Relaxed surfaces of ThHo2 (Immm)

Miller indices refer to the conventional cell with roughly a = 3.5 Å, b = 10.6 Å, c = 5.0 Å. A slab's termination, or an adsorbate's site, needn't be the most stable one. Unless it was free, the lattice is the bulk crystal's, which may come from another functional.

A (031) slab (10 Ho and 5 Th atoms), relaxed in r2SCAN:
15
Lattice="3.5659 0 0 1.7829 9.1468 0 0 0 27.1548" pbc="T T F"
Ho 3.566 2.105 7.901
Th 1.783 5.118 7.921
Ho 3.566 8.098 7.904
Th 3.566 0.036 10.595
Ho 1.783 3.093 10.642
Ho 3.566 6.125 10.675
Ho 1.783 1.021 13.54
Th 3.566 4.054 13.577
Ho 1.783 7.087 13.615
Ho 3.566 1.983 16.479
Ho 1.783 5.016 16.513
Th 3.566 8.073 16.559
Th 1.783 2.99 19.234
Ho 3.566 0.011 19.251
Ho 3.566 6.004 19.254

A (001) slab (12 Ho and 6 Th atoms), relaxed in r2SCAN:
18
Lattice="3.5659 0 0 0 10.5906 0 0 0 28.0503" pbc="T T F"
Th 0 0 7.849
Ho 0 3.538 7.939
Ho 0 7.053 7.939
Ho 1.783 1.722 10.269
Th 1.783 5.295 10.256
Ho 1.783 8.868 10.269
Th 0 0 12.793
Ho 0 3.538 12.782
Ho 0 7.053 12.782
Ho 1.783 1.758 15.268
Th 1.783 5.295 15.257
Ho 1.783 8.833 15.268
Th 0 0 17.794
Ho 0 3.573 17.781
Ho 0 7.018 17.781
Ho 1.783 1.758 20.111
Ho 1.783 8.833 20.111
Th 1.783 5.295 20.202

A (101) slab (10 Ho and 5 Th atoms), relaxed in r2SCAN:
15
Lattice="6.1155 0 0 -3.0546 5.298 0 0 0 27.2108" pbc="T T F"
Ho 3.078 1.81 7.89
Ho 0.031 3.57 7.89
Th 0.025 0.044 7.957
Ho 4.115 0.032 10.663
Th 1.034 1.79 10.654
Ho -2.028 3.581 10.663
Ho 2.07 0.071 13.605
Ho -0.972 1.829 13.605
Th 2.079 3.599 13.605
Ho 3.098 1.868 16.548
Ho 0.071 3.617 16.548
Th 0.064 0.11 16.556
Ho 4.135 0.09 19.321
Th 1.072 1.856 19.254
Ho -1.988 3.627 19.321

A (130) slab (12 Ho and 6 Th atoms), relaxed in r2SCAN:
18
Lattice="4.9721 0 0 -2.4861 7.5266 0 0 0 28.1819" pbc="T T F"
Ho 2.486 0.033 7.915
Ho 2.486 4.969 7.936
Th 0 2.517 8.021
Ho 2.486 2.505 10.328
Ho 0 5.029 10.309
Th 2.486 7.493 10.259
Ho 0 2.5 12.827
Ho 0 7.481 12.846
Th 2.486 4.989 12.859
Th 2.486 2.462 15.323
Ho 2.486 7.497 15.336
Ho 0 4.951 15.355
Ho 0 2.422 17.873
Ho 2.486 4.946 17.854
Th 0 7.484 17.923
Ho 2.486 2.482 20.246
Th 0 4.934 20.161
Ho 2.486 7.417 20.267

A (010) slab (6 Ho and 3 Th atoms), relaxed in r2SCAN:
9
Lattice="3.5659 0 0 0 4.9721 0 0 0 29.7151" pbc="T T F"
Ho 0 0 7.912
Th 1.783 2.486 9.577
Ho 0 0 11.313
Ho 1.783 2.486 13.091
Th 0 0 14.858
Ho 1.783 2.486 16.625
Ho 0 0 18.402
Th 1.783 2.486 20.138
Ho 0 0 21.803

A (051) slab (16 Ho and 8 Th atoms), relaxed in r2SCAN:
24
Lattice="3.5659 0 0 1.7829 13.5112 0 0 0 30.5362" pbc="T T F"
Ho 3.566 2.942 8.083
Th 3.566 13.486 8.51
Ho 1.783 10.431 9.086
Ho 3.566 7.232 9.677
Th 1.783 4.355 10.582
Ho 3.566 1.374 11.058
Ho 3.566 11.926 11.578
Th 1.783 8.938 12.095
Ho 3.566 6.085 13.046
Ho 1.783 3.006 13.688
Th 1.783 13.473 14.32
Ho 3.566 10.492 14.838
Ho 1.783 7.593 15.699
Th 3.566 4.613 16.216
Ho 1.783 1.568 16.848
Ho 1.783 12 17.49
Th 3.566 9.148 18.442
Ho 1.783 6.16 18.958
Ho 3.566 3.2 19.478
Th 1.783 0.219 19.954
Ho 1.783 10.853 20.859
Ho 3.566 7.655 21.45
Th 1.783 4.6 22.026
Ho 3.566 1.632 22.453
